Relaxed crystal structures

SrScO (P4/nmm), relaxed in r2SCAN:
{"group": "P4/nmm", "origin": 2, "cell": {"a": 3.75, "c": 8.692}, "sites": [["Sr", "2c", 0.25, 0.25, 0.1457], ["Sc", "2c", 0.25, 0.25, 0.6046], ["O", "2c", 0.25, 0.25, 0.8462]]}

SrScO (P4/nmm), relaxed in r2SCAN:
{"group": "P4/nmm", "origin": 2, "cell": {"a": 4.346, "c": 26.675}, "sites": [["O", "2a", 0.75, 0.25, 0], ["Sc", "2c", 0.25, 0.25, 0.0009], ["Sc", "4f", 0.75, 0.25, 0.0869], ["O", "2c", 0.25, 0.25, 0.085], ["O", "2c", 0.25, 0.25, 0.9192], ["Sr", "2c", 0.25, 0.25, 0.2096], ["Sr", "2c", 0.25, 0.25, 0.6726], ["Sr", "2c", 0.25, 0.25, 0.4426]]}

SrMgO (P4/nmm), no spin, relaxed in r2SCAN:
{"group": "P4/nmm", "origin": 2, "cell": {"a": 4.137, "c": 26.212}, "sites": [["O", "2a", 0.75, 0.25, 0], ["Mg", "2c", 0.25, 0.25, -0.0003], ["Mg", "4f", 0.75, 0.25, 0.0812], ["O", "2c", 0.25, 0.25, 0.0871], ["O", "2c", 0.25, 0.25, 0.9215], ["Sr", "2c", 0.25, 0.25, 0.2], ["Sr", "2c", 0.25, 0.25, 0.6815], ["Sr", "2c", 0.25, 0.25, 0.4394]]}

SrScO (P2/m), relaxed in r2SCAN:
{"group": "P2/m", "cell": {"a": 5.458, "b": 6.334, "c": 55.396, "beta": 89.91}, "sites": [["Sc", "2m", 0.3317, 0, 0.0243], ["Sc", "2n", 0.3287, 0.5, 0.0243], ["Sc", "4o", 0.8288, 0.2508, 0.0242], ["O", "2m", 0.664, 0, 0.049], ["O", "2n", 0.662, 0.5, 0.0485], ["O", "4o", 0.1613, 0.2481, 0.0489], ["Sc", "2m", 0.9952, 0, 0.0701], ["Sc", "2n", 0.9941, 0.5, 0.0699], ["Sc", "4o", 0.4964, 0.251, 0.0699], ["O", "2m", 0.3342, 0, 0.0947], ["O", "2n", 0.3218, 0.5, 0.0941], ["O", "4o", 0.829, 0.2442, 0.0944], ["Sc", "2m", 0.6672, 0, 0.1197], ["Sc", "2n", 0.6557, 0.5, 0.1158], ["Sc", "4o", 0.1625, 0.2544, 0.1181], ["O", "2m", 1.0092, 0, 0.1358], ["O", "2n", 0.9827, 0.5, 0.135], ["O", "4o", 0.4948, 0.2511, 0.1369], ["Sr", "2m", 0.2772, 0, 0.1725], ["Sr", "2n", 0.7342, 0.5, 0.1728], ["Sr", "2m", 0.7572, 0, 0.2328], ["Sr", "2n", 0.2509, 0.5, 0.233], ["Sr", "2m", 0.2534, 0, 0.2924], ["Sr", "2n", 0.7528, 0.5, 0.2925], ["Sr", "2m", 0.7522, 0, 0.3517], ["Sr", "2n", 0.2522, 0.5, 0.3517], ["Sr", "2m", 0.2513, 0, 0.4111], ["Sr", "2n", 0.7513, 0.5, 0.411], ["Sr", "2m", 0.7504, 0, 0.4703], ["Sr", "2n", 0.2504, 0.5, 0.4703]]}

SrScO (P2/m), relaxed in r2SCAN:
{"group": "P2/m", "cell": {"a": 5.561, "b": 6.41, "c": 18.707, "beta": 89.36}, "sites": [["Sc", "2m", 0.1786, 0, 0.0847], ["Sc", "2n", 0.1574, 0.5, 0.0704], ["Sc", "4o", 0.6675, 0.2581, 0.0772], ["O", "2m", 0.5214, 0, 0.1272], ["O", "2n", 0.4789, 0.5, 0.1248], ["O", "4o", -0.0014, 0.2489, 0.1311], ["Sr", "2m", 0.7811, 0, 0.2357], ["Sr", "2n", 0.2369, 0.5, 0.238], ["Sr", "2m", 0.256, 0, 0.4127], ["Sr", "2n", 0.7462, 0.5, 0.4129]]}

SrScO (Cmcm), relaxed in r2SCAN:
{"group": "Cmcm", "cell": {"a": 4.394, "b": 214.033, "c": 4.411}, "sites": [["O", "4c", 0, 0.4944, 0.25], ["Sc", "4c", 0, 0.9942, 0.25], ["Sc", "4c", 0, 0.505, 0.25], ["O", "4c", 0, 0.9834, 0.25], ["O", "4c", 0, 0.5166, 0.25], ["Sc", "4c", 0, 0.0164, 0.25], ["Sc", "4c", 0, 0.4842, 0.25], ["O", "4c", 0, 0.0267, 0.25], ["O", "4c", 0, 0.4735, 0.25], ["Sc", "4c", 0, 0.9732, 0.25], ["Sc", "4c", 0, 0.527, 0.25], ["O", "4c", 0, 0.9627, 0.25], ["O", "4c", 0, 0.5372, 0.25], ["Sc", "4c", 0, 0.0372, 0.25], ["Sc", "4c", 0, 0.4628, 0.25], ["O", "4c", 0, 0.0478, 0.25], ["O", "4c", 0, 0.4522, 0.25], ["Sc", "4c", 0, 0.9522, 0.25], ["Sc", "4c", 0, 0.5474, 0.25], ["Sc", "4c", 0, 0.0584, 0.25], ["Sc", "4c", 0, 0.4416, 0.25], ["O", "4c", 0, 0.9417, 0.25], ["O", "4c", 0, 0.5576, 0.25], ["O", "4c", 0, 0.0683, 0.25], ["O", "4c", 0, 0.4317, 0.25], ["Sc", "4c", 0, 0.9316, 0.25], ["Sr", "4c", 0, 0.5746, 0.25], ["Sr", "4c", 0, 0.9105, 0.25], ["Sr", "4c", 0, 0.6037, 0.25], ["Sr", "4c", 0, 0.8823, 0.25], ["Sr", "4c", 0, 0.6317, 0.25], ["Sr", "4c", 0, 0.8544, 0.25], ["Sr", "4c", 0, 0.6595, 0.25], ["Sr", "4c", 0, 0.8266, 0.25], ["Sr", "4c", 0, 0.6873, 0.25], ["Sr", "4c", 0, 0.7988, 0.25], ["Sr", "4c", 0, 0.7152, 0.25], ["Sr", "4c", 0, 0.771, 0.25], ["Sr", "4c", 0, 0.743, 0.25]]}

SrScO (Cmcm), relaxed in r2SCAN:
{"group": "Cmcm", "cell": {"a": 4.031, "b": 17.424, "c": 4.283}, "sites": [["Sr", "4c", 0, 0.3388, 0.25], ["Sc", "4c", 0, 0.0578, 0.25], ["O", "4c", 0, 0.9402, 0.25]]}

SrScO (P2/m), relaxed in r2SCAN:
{"group": "P2/m", "cell": {"a": 5.463, "b": 6.31, "c": 37.289, "beta": 87.09}, "sites": [["Sc", "2m", 0.1563, 0, 0.0353], ["Sc", "2n", 0.1536, 0.5, 0.0342], ["Sc", "4o", 0.6551, 0.2499, 0.0342], ["O", "2m", 0.4835, 0, 0.0743], ["O", "2n", 0.4655, 0.5, 0.0733], ["O", "4o", 0.9738, 0.2406, 0.0739], ["Sc", "2m", 0.7998, 0, 0.1099], ["Sc", "2n", 0.7934, 0.5, 0.1025], ["Sc", "4o", 0.2965, 0.2536, 0.1068], ["O", "2m", 0.1338, 0, 0.1346], ["O", "2n", 0.1083, 0.5, 0.1326], ["O", "4o", 0.6191, 0.2519, 0.1362], ["Sr", "2m", 0.3868, 0, 0.1868], ["Sr", "2n", 0.8298, 0.5, 0.1862], ["Sr", "2m", 0.8303, 0, 0.277], ["Sr", "2n", 0.3231, 0.5, 0.277], ["Sr", "2m", 0.2963, 0, 0.3663], ["Sr", "2n", 0.7957, 0.5, 0.3663], ["Sr", "2m", 0.7654, 0, 0.4555], ["Sr", "2n", 0.2653, 0.5, 0.4554]]}

SrScO (Cmcm), relaxed in r2SCAN:
{"group": "Cmcm", "cell": {"a": 4.312, "b": 83.7, "c": 4.398}, "sites": [["O", "4c", 0, 0.4851, 0.25], ["Sc", "4c", 0, 0.9853, 0.25], ["Sc", "4c", 0, 0.5127, 0.25], ["O", "4c", 0, 0.9574, 0.25], ["O", "4c", 0, 0.5402, 0.25], ["Sc", "4c", 0, 0.0429, 0.25], ["Sc", "4c", 0, 0.4584, 0.25], ["O", "4c", 0, 0.0683, 0.25], ["O", "4c", 0, 0.4325, 0.25], ["Sc", "4c", 0, 0.9318, 0.25], ["Sr", "4c", 0, 0.5843, 0.25], ["Sr", "4c", 0, 0.8774, 0.25], ["Sr", "4c", 0, 0.6594, 0.25], ["Sr", "4c", 0, 0.8043, 0.25], ["Sr", "4c", 0, 0.7319, 0.25]]}

SrScO (P2/c), relaxed in r2SCAN:
{"group": "P2/c", "cell": {"a": 37.315, "b": 6.321, "c": 5.465, "beta": 86.95}, "sites": [["Sc", "4g", 0.0351, 0.8739, 0.9083], ["Sc", "4g", 0.034, 0.3759, 0.9041], ["O", "4g", 0.0739, 0.8823, 0.2312], ["O", "4g", 0.0731, 0.3668, 0.2185], ["Sc", "4g", 0.1092, 0.8723, 0.5493], ["Sc", "4g", 0.1037, 0.3782, 0.5446], ["O", "4g", 0.135, 0.874, 0.88], ["O", "4g", 0.1335, 0.3778, 0.8607], ["Sr", "4g", 0.1877, 0.7538, 0.114], ["Sr", "4g", 0.2773, 0.2498, 0.0807], ["Sr", "4g", 0.3665, 0.7499, 0.0485], ["Sr", "4g", 0.4555, 0.25, 0.0162]]}

SrScO (Cmcm), relaxed in r2SCAN:
{"group": "Cmcm", "cell": {"a": 4.356, "b": 50.141, "c": 4.391}, "sites": [["O", "4c", 0, 0.4757, 0.25], ["Sc", "4c", 0, 0.9765, 0.25], ["Sc", "4c", 0, 0.5211, 0.25], ["O", "4c", 0, 0.934, 0.25], ["O", "4c", 0, 0.5646, 0.25], ["Sc", "4c", 0, 0.4342, 0.25], ["Sr", "4c", 0, 0.0918, 0.25], ["Sr", "4c", 0, 0.3428, 0.25], ["Sr", "4c", 0, 0.2193, 0.25]]}

SrScO (P4/nmm), relaxed in r2SCAN:
{"group": "P4/nmm", "origin": 2, "cell": {"a": 4.4, "c": 49.445}, "sites": [["Sc", "2a", 0.75, 0.25, 0], ["O", "4f", 0.75, 0.25, 0.0471], ["Sc", "2c", 0.25, 0.25, 0.0431], ["Sc", "2c", 0.25, 0.25, 0.9551], ["Sc", "4f", 0.75, 0.25, 0.0914], ["O", "2c", 0.25, 0.25, 0.0881], ["O", "2c", 0.25, 0.25, 0.9087], ["O", "4f", 0.75, 0.25, 0.1344], ["Sc", "2c", 0.25, 0.25, 0.8648], ["Sr", "2c", 0.25, 0.25, 0.1615], ["Sr", "2c", 0.25, 0.25, 0.7735], ["Sr", "2c", 0.25, 0.25, 0.2888], ["Sr", "2c", 0.25, 0.25, 0.6508], ["Sr", "2c", 0.25, 0.25, 0.4094], ["Sr", "2c", 0.25, 0.25, 0.5302]]}

SrScO (P2/m), relaxed in PBEsol:
{"group": "P2/m", "cell": {"a": 5.42, "b": 6.246, "c": 36.028, "beta": 86.91}, "sites": [["Sc", "2m", 0.154, 0, 0.0362], ["Sc", "2n", 0.1527, 0.5, 0.0358], ["Sc", "4o", 0.6541, 0.2492, 0.0358], ["O", "2m", 0.4793, 0, 0.0757], ["O", "2n", 0.4665, 0.5, 0.0747], ["O", "4o", 0.9737, 0.2445, 0.0751], ["Sc", "2m", 0.7985, 0, 0.1118], ["Sc", "2n", 0.7911, 0.5, 0.1059], ["Sc", "4o", 0.2944, 0.2537, 0.1096], ["O", "2m", 0.1291, 0, 0.1387], ["O", "2n", 0.1062, 0.5, 0.1372], ["O", "4o", 0.6165, 0.251, 0.1407], ["Sr", "2m", 0.3921, 0, 0.1905], ["Sr", "2n", 0.8284, 0.5, 0.1913], ["Sr", "2m", 0.8304, 0, 0.2843], ["Sr", "2n", 0.3233, 0.5, 0.2846], ["Sr", "2m", 0.2962, 0, 0.3717], ["Sr", "2n", 0.7953, 0.5, 0.3718], ["Sr", "2m", 0.7652, 0, 0.4575], ["Sr", "2n", 0.2651, 0.5, 0.4575]]}

SrScO (Cmcm), relaxed in PBEsol:
{"group": "Cmcm", "cell": {"a": 4.291, "b": 80.125, "c": 4.365}, "sites": [["O", "4c", 0, 0.485, 0.25], ["Sc", "4c", 0, 0.9847, 0.25], ["Sc", "4c", 0, 0.5133, 0.25], ["O", "4c", 0, 0.9562, 0.25], ["O", "4c", 0, 0.5416, 0.25], ["Sc", "4c", 0, 0.0442, 0.25], ["Sc", "4c", 0, 0.4571, 0.25], ["O", "4c", 0, 0.0707, 0.25], ["O", "4c", 0, 0.4299, 0.25], ["Sc", "4c", 0, 0.9298, 0.25], ["Sr", "4c", 0, 0.5867, 0.25], ["Sr", "4c", 0, 0.8741, 0.25], ["Sr", "4c", 0, 0.6623, 0.25], ["Sr", "4c", 0, 0.8024, 0.25], ["Sr", "4c", 0, 0.7326, 0.25]]}

SrScO (P-1), relaxed in r2SCAN:
{"group": "P-1", "cell": {"a": 5.493, "b": 6.356, "c": 37.02, "alpha": 94.82, "beta": 93.6, "gamma": 89.99}, "sites": [["Sr", "2i", 0.1184, 0.3415, 0.1877], ["Sr", "2i", 0.1876, 0.8877, 0.2791], ["Sr", "2i", 0.2152, 0.4336, 0.3672], ["Sr", "2i", 0.2407, 0.9791, 0.4556], ["Sr", "2i", 0.2594, 0.5209, 0.5444], ["Sr", "2i", 0.2842, 0.0664, 0.6328], ["Sr", "2i", 0.3195, 0.6128, 0.7212], ["Sr", "2i", 0.3205, 0.1583, 0.8119], ["Sc", "2i", 0.1521, 0.4804, 0.9663], ["Sc", "2i", 0.1522, 0.9866, 0.9663], ["Sc", "2i", 0.2079, 0.0439, 0.1074], ["Sc", "2i", 0.2079, 0.5615, 0.1075], ["Sc", "2i", 0.292, 0.1997, 0.8973], ["Sc", "2i", 0.3051, 0.6957, 0.8892], ["Sc", "2i", 0.3319, 0.7675, 0.0359], ["Sc", "2i", 0.3403, 0.2672, 0.0352], ["O", "2i", 0.003, 0.7496, 0.9992], ["O", "2i", 0.0269, 0.786, 0.0735], ["O", "2i", 0.1128, 0.4354, 0.8636], ["O", "2i", 0.1127, 0.9311, 0.8637], ["O", "2i", 0.3609, 0.3154, 0.1337], ["O", "2i", 0.3995, 0.8155, 0.1336], ["O", "2i", 0.4678, 0.4685, 0.9262], ["O", "2i", 0.4677, 0.9591, 0.9262]]}

SrScO (P2/m), no spin, relaxed in r2SCAN:
{"group": "P2/m", "cell": {"a": 5.468, "b": 6.315, "c": 37.157, "beta": 87.04}, "sites": [["Sc", "2m", 0.153, 0, 0.0349], ["Sc", "2n", 0.1527, 0.5, 0.0345], ["Sc", "4o", 0.6539, 0.2489, 0.0345], ["O", "2m", 0.48, 0, 0.0747], ["O", "2n", 0.4654, 0.5, 0.0738], ["O", "4o", 0.9735, 0.2435, 0.0742], ["Sc", "2m", 0.7989, 0, 0.1096], ["Sc", "2n", 0.7923, 0.5, 0.1033], ["Sc", "4o", 0.2949, 0.2533, 0.1074], ["O", "2m", 0.1312, 0, 0.1352], ["O", "2n", 0.1069, 0.5, 0.1336], ["O", "4o", 0.6179, 0.251, 0.1369], ["Sr", "2m", 0.3895, 0, 0.1871], ["Sr", "2n", 0.8303, 0.5, 0.1872], ["Sr", "2m", 0.8308, 0, 0.2798], ["Sr", "2n", 0.3239, 0.5, 0.2798], ["Sr", "2m", 0.2965, 0, 0.3687], ["Sr", "2n", 0.7959, 0.5, 0.3687], ["Sr", "2m", 0.7653, 0, 0.4565], ["Sr", "2n", 0.2653, 0.5, 0.4565]]}
